Relaxed structures from a DFT study of an adlayer of CH3C on Mo/N-terminated β-Mo2N(001)

They can include metastable forms and reference structures, such as a clean host or a free molecule. Learned potentials proposed many of the starting structures, and made any amorphous part.

A slab (C22H33Mo72N36), relaxed in rev-vdW-DF2 with the first 72 atoms held:
163
Lattice="12.0037 0 0 -3.0009 9.0027 0 0 0 27.5" pbc="T T F"
Mo 1.511 1.5 6
Mo 7.512 1.5 6
Mo -1.49 4.501 6
Mo 4.511 4.501 6
Mo 1.51 7.502 6
Mo 7.512 7.502 6
N 0.01 0 6.094
N 6.012 0 6.094
N 3.011 3.001 6.094
N 9.013 3.001 6.094
N 0.01 6.002 6.094
N 6.012 6.002 6.094
Mo 4.511 1.5 6.189
Mo 10.513 1.5 6.189
Mo 1.511 4.501 6.189
Mo 7.512 4.501 6.189
Mo -1.49 7.502 6.189
Mo 4.511 7.502 6.189
Mo 3.011 0 7.997
Mo 9.013 0 7.997
Mo 0.01 3.001 7.997
Mo 6.012 3.001 7.997
Mo 3.011 6.002 7.997
Mo 9.013 6.002 7.997
N 1.511 1.5 8.091
N 7.512 1.5 8.091
N -1.49 4.501 8.091
N 4.511 4.501 8.091
N 1.51 7.502 8.091
N 7.512 7.502 8.091
Mo 0.01 0 8.185
Mo 6.012 0 8.185
Mo 3.011 3.001 8.185
Mo 9.013 3.001 8.185
Mo 0.01 6.002 8.185
Mo 6.012 6.002 8.185
Mo 4.511 1.5 9.993
Mo 10.513 1.5 9.993
Mo 1.511 4.501 9.993
Mo 7.512 4.501 9.993
Mo -1.49 7.502 9.993
Mo 4.511 7.502 9.993
N 3.011 0 10.088
N 9.013 0 10.088
N 0.01 3.001 10.088
N 6.012 3.001 10.088
N 3.011 6.002 10.088
N 9.013 6.002 10.088
Mo 1.511 1.5 10.182
Mo 7.512 1.5 10.182
Mo -1.49 4.501 10.182
Mo 4.511 4.501 10.182
Mo 1.51 7.502 10.182
Mo 7.512 7.502 10.182
Mo 0.01 0 11.99
Mo 6.012 0 11.99
Mo 3.011 3.001 11.99
Mo 9.013 3.001 11.99
Mo 0.01 6.002 11.99
Mo 6.012 6.002 11.99
N 4.511 1.5 12.084
N 10.513 1.5 12.084
N 1.511 4.501 12.084
N 7.512 4.501 12.084
N -1.49 7.502 12.084
N 4.511 7.502 12.084
Mo 3.011 0 12.178
Mo 9.013 0 12.178
Mo 0.01 3.001 12.178
Mo 6.012 3.001 12.178
Mo 3.011 6.002 12.178
Mo 9.013 6.002 12.178
Mo 1.519 7.489 13.93
N 2.994 2.992 14.019
Mo 4.521 4.492 13.988
Mo 7.502 7.482 13.951
N 6.012 0.018 14.079
N 11.989 0.009 14.101
N 8.995 3.021 14.074
Mo -1.501 4.531 14.107
N 0.02 6.013 14.069
N 6.023 5.996 14.083
Mo 1.493 1.49 14.245
Mo 4.512 1.525 14.212
Mo 10.492 1.531 14.244
Mo 1.482 4.471 14.167
Mo 7.469 4.466 14.197
Mo 4.48 7.408 14.186
Mo -1.536 7.47 14.156
Mo 7.468 1.54 14.28
N 7.596 7.442 15.989
N 1.519 7.52 15.995
Mo -0.074 3.141 16.074
Mo 3.188 3.331 16.133
Mo 5.731 3.302 16.144
Mo -0.143 6.088 16.097
Mo 9.132 6.079 16.094
Mo 3.164 6.188 16.111
Mo -2.825 8.845 16.184
Mo -0.148 8.904 16.192
Mo 3.166 8.97 16.159
N 7.295 1.924 16.344
Mo 9.415 3.126 16.255
Mo 5.843 8.719 16.268
C 4.487 1.432 16.409
N 1.661 1.905 16.395
C 10.45 1.255 16.503
C 7.6 4.564 16.476
C 1.579 4.691 16.579
Mo 6.097 6.212 16.863
N -1.364 4.634 17.021
N 4.458 4.767 17.061
C -1.513 7.386 17.184
C 1.517 0.976 17.41
C 7.617 1.052 17.352
C 4.252 7.511 17.367
C 4.519 0.75 17.755
C 10.561 0.583 17.85
C -1.145 3.592 17.888
C 4.35 3.715 17.929
C 7.97 4.217 17.934
H 5.407 0.078 18.002
C 1.422 5.281 17.979
H 8.395 8.828 18.041
H 0.673 8.997 17.985
H 8.592 3.288 18.108
H 6.672 8.921 18.125
H 0.534 5.949 18.172
H 2.272 5.934 18.27
H 8.56 5.025 18.4
H 4.486 1.469 18.579
H 7.087 4.045 18.559
C 6.563 6.448 18.56
H 10.654 1.303 18.671
H 1.349 4.48 18.73
C -1.531 7.234 18.715
C 1.61 1.449 18.835
C 7.4 1.417 18.803
H 6.638 2.204 18.896
H 2.264 2.339 18.863
C 3.977 7.371 18.87
H -1.719 6.189 19.007
H 0.634 1.745 19.247
H 4.021 6.314 19.169
H -0.574 7.523 19.191
H 2.981 7.743 19.192
H -2.314 7.834 19.208
H 8.33 1.783 19.276
H 7.07 0.569 19.402
C -1.194 3.707 19.391
C 4.457 3.856 19.418
H 2.031 0.686 19.503
H 4.729 7.874 19.492
H 5.327 4.483 19.694
H 9.827 4.056 19.759
H -0.445 4.418 19.783
H 11.008 2.745 19.887
H 4.568 2.883 19.925
H 3.559 4.333 19.858
C 6.979 6.755 19.94
H 7.221 7.827 20.083
H 7.883 6.185 20.229
H 6.191 6.504 20.674

A slab (C22H33Mo72N36), relaxed in rev-vdW-DF2 with the first 72 atoms held:
163
Lattice="12.0037 0 0 -3.0009 9.0027 0 0 0 27.5" pbc="T T F"
Mo 1.511 1.5 6
Mo 7.512 1.5 6
Mo -1.49 4.501 6
Mo 4.511 4.501 6
Mo 1.51 7.502 6
Mo 7.512 7.502 6
N 0.01 0 6.094
N 6.012 0 6.094
N 3.011 3.001 6.094
N 9.013 3.001 6.094
N 0.01 6.002 6.094
N 6.012 6.002 6.094
Mo 4.511 1.5 6.189
Mo 10.513 1.5 6.189
Mo 1.511 4.501 6.189
Mo 7.512 4.501 6.189
Mo -1.49 7.502 6.189
Mo 4.511 7.502 6.189
Mo 3.011 0 7.997
Mo 9.013 0 7.997
Mo 0.01 3.001 7.997
Mo 6.012 3.001 7.997
Mo 3.011 6.002 7.997
Mo 9.013 6.002 7.997
N 1.511 1.5 8.091
N 7.512 1.5 8.091
N -1.49 4.501 8.091
N 4.511 4.501 8.091
N 1.51 7.502 8.091
N 7.512 7.502 8.091
Mo 0.01 0 8.185
Mo 6.012 0 8.185
Mo 3.011 3.001 8.185
Mo 9.013 3.001 8.185
Mo 0.01 6.002 8.185
Mo 6.012 6.002 8.185
Mo 4.511 1.5 9.993
Mo 10.513 1.5 9.993
Mo 1.511 4.501 9.993
Mo 7.512 4.501 9.993
Mo -1.49 7.502 9.993
Mo 4.511 7.502 9.993
N 3.011 0 10.088
N 9.013 0 10.088
N 0.01 3.001 10.088
N 6.012 3.001 10.088
N 3.011 6.002 10.088
N 9.013 6.002 10.088
Mo 1.511 1.5 10.182
Mo 7.512 1.5 10.182
Mo -1.49 4.501 10.182
Mo 4.511 4.501 10.182
Mo 1.51 7.502 10.182
Mo 7.512 7.502 10.182
Mo 0.01 0 11.99
Mo 6.012 0 11.99
Mo 3.011 3.001 11.99
Mo 9.013 3.001 11.99
Mo 0.01 6.002 11.99
Mo 6.012 6.002 11.99
N 4.511 1.5 12.084
N 10.513 1.5 12.084
N 1.511 4.501 12.084
N 7.512 4.501 12.084
N -1.49 7.502 12.084
N 4.511 7.502 12.084
Mo 3.011 0 12.178
Mo 9.013 0 12.178
Mo 0.01 3.001 12.178
Mo 6.012 3.001 12.178
Mo 3.011 6.002 12.178
Mo 9.013 6.002 12.178
Mo 1.511 7.496 13.913
Mo 7.528 7.464 13.915
N 3.012 2.989 14.002
N 8.974 3.013 14.043
Mo 4.575 4.444 14.003
N 0.011 0.008 14.103
N 5.993 0.008 14.113
Mo 7.495 1.506 14.061
Mo 10.474 4.526 14.123
N 0.02 5.99 14.072
N 6.02 6.007 14.103
Mo 10.517 1.549 14.212
Mo 1.464 4.436 14.163
Mo 7.454 4.496 14.184
Mo -1.539 7.449 14.156
Mo 4.503 7.433 14.182
Mo 1.498 1.52 14.263
Mo 4.537 1.533 14.264
N 1.474 7.476 15.965
N 7.537 7.506 15.966
Mo 6.002 8.987 16.044
Mo -0.15 3.143 16.093
Mo 3.238 3.24 16.109
Mo -0.163 6.057 16.11
Mo 9.088 6.094 16.099
Mo 3.123 6.152 16.067
Mo 9.344 3.125 16.229
Mo -2.793 8.848 16.176
Mo -0.126 8.847 16.2
N 7.526 1.739 16.303
Mo 5.77 3.207 16.279
Mo 3.169 8.875 16.274
N 1.599 1.94 16.425
C 7.493 4.651 16.429
C 4.505 1.354 16.478
C 10.614 1.356 16.508
C 1.55 4.629 16.509
Mo 5.934 6.352 16.785
N -1.49 4.662 17.032
N 4.439 4.741 17.036
C -1.524 7.379 17.186
C 7.61 0.819 17.378
C 1.551 0.968 17.399
C 3.707 7.279 17.58
C 10.591 0.578 17.798
C 4.501 0.67 17.821
C 7.568 4.04 17.824
C 10.658 3.607 17.9
C 4.319 3.688 17.899
H 6.704 8.864 17.932
H 8.4 3.323 18.045
C 1.342 4.979 17.993
H 8.428 8.829 18.014
H 0.684 8.88 18.02
H 5.424 0.05 18.093
H 6.663 3.403 18.117
H 0.611 5.821 18.192
H 0.941 4.122 18.549
H 2.258 5.315 18.486
C 6.258 6.681 18.505
H 4.4 1.38 18.649
H 7.62 4.814 18.601
H 10.595 1.237 18.674
C -1.585 7.188 18.71
C 7.744 1.171 18.833
C 1.589 1.414 18.835
H 2.314 2.242 18.925
H 8.567 1.874 19.034
H -1.871 6.156 18.963
C 3.451 7.164 19.053
H 0.614 1.806 19.172
H -0.616 7.381 19.215
H -2.327 7.836 19.205
H 6.824 1.606 19.265
H 2.368 7.299 19.259
H 7.98 0.266 19.399
C 10.578 3.721 19.4
C 4.52 3.785 19.384
H 3.729 6.176 19.448
H 1.887 0.612 19.521
H 5.278 4.553 19.623
H 9.607 4.139 19.732
H 3.967 7.902 19.683
H 4.853 2.833 19.83
H -0.643 4.377 19.825
H 10.687 2.743 19.895
H 3.584 4.06 19.906
C 6.624 6.988 19.899
H 6.994 8.023 20.034
H 7.431 6.318 20.258
H 5.771 6.856 20.59

A slab (C22H33Mo72N36), relaxed in rev-vdW-DF2 with the first 72 atoms held:
163
Lattice="12.0037 0 0 -3.0009 9.0027 0 0 0 27.5" pbc="T T F"
Mo 1.511 1.5 6
Mo 7.512 1.5 6
Mo -1.49 4.501 6
Mo 4.511 4.501 6
Mo 1.51 7.502 6
Mo 7.512 7.502 6
N 0.01 0 6.094
N 6.012 0 6.094
N 3.011 3.001 6.094
N 9.013 3.001 6.094
N 0.01 6.002 6.094
N 6.012 6.002 6.094
Mo 4.511 1.5 6.189
Mo 10.513 1.5 6.189
Mo 1.511 4.501 6.189
Mo 7.512 4.501 6.189
Mo -1.49 7.502 6.189
Mo 4.511 7.502 6.189
Mo 3.011 0 7.997
Mo 9.013 0 7.997
Mo 0.01 3.001 7.997
Mo 6.012 3.001 7.997
Mo 3.011 6.002 7.997
Mo 9.013 6.002 7.997
N 1.511 1.5 8.091
N 7.512 1.5 8.091
N -1.49 4.501 8.091
N 4.511 4.501 8.091
N 1.51 7.502 8.091
N 7.512 7.502 8.091
Mo 0.01 0 8.185
Mo 6.012 0 8.185
Mo 3.011 3.001 8.185
Mo 9.013 3.001 8.185
Mo 0.01 6.002 8.185
Mo 6.012 6.002 8.185
Mo 4.511 1.5 9.993
Mo 10.513 1.5 9.993
Mo 1.511 4.501 9.993
Mo 7.512 4.501 9.993
Mo -1.49 7.502 9.993
Mo 4.511 7.502 9.993
N 3.011 0 10.088
N 9.013 0 10.088
N 0.01 3.001 10.088
N 6.012 3.001 10.088
N 3.011 6.002 10.088
N 9.013 6.002 10.088
Mo 1.511 1.5 10.182
Mo 7.512 1.5 10.182
Mo -1.49 4.501 10.182
Mo 4.511 4.501 10.182
Mo 1.51 7.502 10.182
Mo 7.512 7.502 10.182
Mo 0.01 0 11.99
Mo 6.012 0 11.99
Mo 3.011 3.001 11.99
Mo 9.013 3.001 11.99
Mo 0.01 6.002 11.99
Mo 6.012 6.002 11.99
N 4.511 1.5 12.084
N 10.513 1.5 12.084
N 1.511 4.501 12.084
N 7.512 4.501 12.084
N -1.49 7.502 12.084
N 4.511 7.502 12.084
Mo 3.011 0 12.178
Mo 9.013 0 12.178
Mo 0.01 3.001 12.178
Mo 6.012 3.001 12.178
Mo 3.011 6.002 12.178
Mo 9.013 6.002 12.178
Mo 1.512 7.485 13.921
Mo 7.521 7.472 13.917
N 3.012 2.984 14.002
N 8.97 3.017 14.041
Mo 4.565 4.443 13.982
N 0.009 0.005 14.104
Mo 7.474 1.529 14.094
Mo 10.477 4.524 14.117
N 0.02 5.986 14.073
N 6.021 6.008 14.105
N 3.001 8.995 14.113
Mo 4.529 1.505 14.227
Mo 10.511 1.547 14.211
Mo 1.467 4.426 14.163
Mo 7.445 4.496 14.217
Mo -1.547 7.437 14.16
Mo 4.485 7.418 14.185
Mo 1.5 1.505 14.264
Mo 9.005 0.002 16.046
N 1.475 7.472 15.974
N 7.533 7.511 15.965
Mo -0.131 3.128 16.083
Mo 3.251 3.231 16.104
Mo 5.776 3.182 16.149
Mo -0.155 6.052 16.111
Mo 3.12 6.131 16.07
Mo 9.076 6.081 16.106
Mo 9.36 3.118 16.22
Mo -2.788 8.84 16.18
Mo -0.121 8.854 16.197
N 7.541 1.785 16.332
Mo 3.173 8.87 16.267
C 4.517 1.347 16.45
N 1.619 1.923 16.431
C 10.618 1.351 16.509
C 1.558 4.615 16.515
C 7.48 4.645 16.457
Mo 5.91 6.354 16.741
N -1.438 4.626 17.016
N 4.496 4.705 16.984
C -1.518 7.363 17.181
C 7.599 0.843 17.38
C 1.552 0.954 17.408
C 3.723 7.271 17.576
C 10.587 0.577 17.801
C 4.525 0.69 17.805
C 10.684 3.586 17.904
C 4.441 3.671 17.875
C 7.777 4.359 17.948
H 6.691 8.873 17.933
C 1.37 4.972 17.999
H 8.421 8.826 18.021
H 0.698 8.92 18.024
H 5.442 0.061 18.08
H 8.394 3.458 18.149
H 0.635 5.807 18.209
H 8.347 5.201 18.404
H 6.868 4.226 18.549
H 2.292 5.316 18.475
C 6.196 6.714 18.465
H 4.453 1.421 18.617
H 0.993 4.111 18.563
H 10.586 1.238 18.675
C -1.547 7.182 18.709
C 7.713 1.249 18.822
C 1.594 1.405 18.842
H 2.347 2.208 18.936
H 8.582 1.901 19.002
H -1.682 6.124 18.977
C 3.432 7.182 19.045
H 0.63 1.831 19.164
H 6.818 1.79 19.174
H 2.344 7.312 19.223
H -0.61 7.507 19.202
H -2.367 7.73 19.205
C 10.654 3.702 19.407
C 4.542 3.814 19.367
H 7.856 0.369 19.456
H 1.855 0.597 19.536
H 3.707 6.206 19.471
H 5.23 4.633 19.643
H 3.928 7.94 19.668
H 3.562 4.04 19.83
H 9.681 4.08 19.776
H -0.579 4.384 19.81
H 10.815 2.728 19.894
H 4.909 2.894 19.852
C 6.562 7.012 19.859
H 6.966 8.034 19.998
H 7.341 6.309 20.213
H 5.704 6.908 20.547

A slab (C22H33Mo72N36), relaxed in rev-vdW-DF2 with the first 72 atoms held:
163
Lattice="12.0037 0 0 -3.0009 9.0027 0 0 0 27.5" pbc="T T F"
Mo 1.511 1.5 6
Mo 7.512 1.5 6
Mo -1.49 4.501 6
Mo 4.511 4.501 6
Mo 1.51 7.502 6
Mo 7.512 7.502 6
N 0.01 0 6.094
N 6.012 0 6.094
N 3.011 3.001 6.094
N 9.013 3.001 6.094
N 0.01 6.002 6.094
N 6.012 6.002 6.094
Mo 4.511 1.5 6.189
Mo 10.513 1.5 6.189
Mo 1.511 4.501 6.189
Mo 7.512 4.501 6.189
Mo -1.49 7.502 6.189
Mo 4.511 7.502 6.189
Mo 3.011 0 7.997
Mo 9.013 0 7.997
Mo 0.01 3.001 7.997
Mo 6.012 3.001 7.997
Mo 3.011 6.002 7.997
Mo 9.013 6.002 7.997
N 1.511 1.5 8.091
N 7.512 1.5 8.091
N -1.49 4.501 8.091
N 4.511 4.501 8.091
N 1.51 7.502 8.091
N 7.512 7.502 8.091
Mo 0.01 0 8.185
Mo 6.012 0 8.185
Mo 3.011 3.001 8.185
Mo 9.013 3.001 8.185
Mo 0.01 6.002 8.185
Mo 6.012 6.002 8.185
Mo 4.511 1.5 9.993
Mo 10.513 1.5 9.993
Mo 1.511 4.501 9.993
Mo 7.512 4.501 9.993
Mo -1.49 7.502 9.993
Mo 4.511 7.502 9.993
N 3.011 0 10.088
N 9.013 0 10.088
N 0.01 3.001 10.088
N 6.012 3.001 10.088
N 3.011 6.002 10.088
N 9.013 6.002 10.088
Mo 1.511 1.5 10.182
Mo 7.512 1.5 10.182
Mo -1.49 4.501 10.182
Mo 4.511 4.501 10.182
Mo 1.51 7.502 10.182
Mo 7.512 7.502 10.182
Mo 0.01 0 11.99
Mo 6.012 0 11.99
Mo 3.011 3.001 11.99
Mo 9.013 3.001 11.99
Mo 0.01 6.002 11.99
Mo 6.012 6.002 11.99
N 4.511 1.5 12.084
N 10.513 1.5 12.084
N 1.511 4.501 12.084
N 7.512 4.501 12.084
N -1.49 7.502 12.084
N 4.511 7.502 12.084
Mo 3.011 0 12.178
Mo 9.013 0 12.178
Mo 0.01 3.001 12.178
Mo 6.012 3.001 12.178
Mo 3.011 6.002 12.178
Mo 9.013 6.002 12.178
Mo 1.538 1.472 13.915
Mo 7.502 1.514 13.987
Mo 10.467 4.468 13.979
N 6.014 5.99 14.007
Mo 7.511 7.507 14.048
N 2.953 8.963 14.025
N 2.957 3.038 14.084
N 8.994 2.986 14.073
Mo 4.503 4.485 14.131
N -0.019 5.952 14.099
N -2.979 8.993 14.107
Mo 10.466 1.44 14.163
Mo 4.509 1.534 14.157
Mo 7.52 4.513 14.224
Mo 4.461 7.427 14.17
Mo -1.472 7.503 14.227
Mo 1.563 4.614 14.293
Mo 1.547 7.459 14.326
Mo 5.92 0.208 16.044
Mo 9.059 0.185 15.977
N 1.557 1.476 15.963
N 7.527 1.626 16.043
Mo 3.189 2.899 16.126
Mo 5.916 2.95 16.11
Mo 9.213 2.984 16.124
Mo 5.858 5.814 16.131
Mo 3.128 0.114 16.204
Mo 11.804 0.117 16.23
Mo 9.127 5.993 16.244
Mo -0.304 6.088 16.234
Mo 3.327 5.879 16.28
N 7.284 7.455 16.295
C 4.527 7.702 16.407
C 1.534 4.482 16.451
N 1.873 7.489 16.524
C -1.523 7.791 16.53
C 7.533 4.489 16.648
Mo 0.042 2.753 16.715
N 10.529 4.417 16.911
N 4.619 4.331 17.072
C 4.537 1.506 17.17
C 10.293 1.427 17.281
C 8.083 7.432 17.421
C 0.866 7.457 17.473
C 4.475 8.322 17.781
C 1.917 4.771 17.897
C -1.592 5.398 17.857
C 4.818 5.387 17.93
C -1.557 8.515 17.866
H 6.6 0.025 17.994
C 7.586 3.747 17.98
H 5.344 8.992 18.009
H 0.579 0.225 18.069
H 2.299 0.24 18.054
H 2.592 5.681 18.099
H 6.729 3.042 18.179
H 8.475 3.083 18.162
C 0.477 2.578 18.438
H 2.48 3.948 18.375
H 1.044 4.991 18.519
H 4.411 7.574 18.579
C 4.543 1.746 18.693
H -1.555 7.804 18.698
C 10.008 1.465 18.802
H 7.596 4.457 18.822
C 7.577 7.302 18.825
H 4.391 2.81 18.933
C 1.202 7.58 18.941
H 7.248 6.269 19.01
H 8.983 1.161 19.092
H 6.729 7.956 19.066
H 2.095 8.204 19.105
H 3.748 1.196 19.222
H 5.495 1.458 19.183
H 10.139 2.481 19.203
C -1.527 5.2 19.336
H 10.694 0.823 19.374
C 4.755 5.285 19.432
H 1.393 6.615 19.437
H 8.383 7.523 19.542
H 0.382 8.044 19.507
H -0.645 4.594 19.611
H 9.589 4.676 19.737
C 0.856 2.301 19.836
H 5.511 4.571 19.809
H 3.777 4.935 19.814
H -1.455 6.16 19.872
H 4.969 6.25 19.915
H 1.095 1.234 20.015
H 1.756 2.877 20.128
H 0.056 2.571 20.549
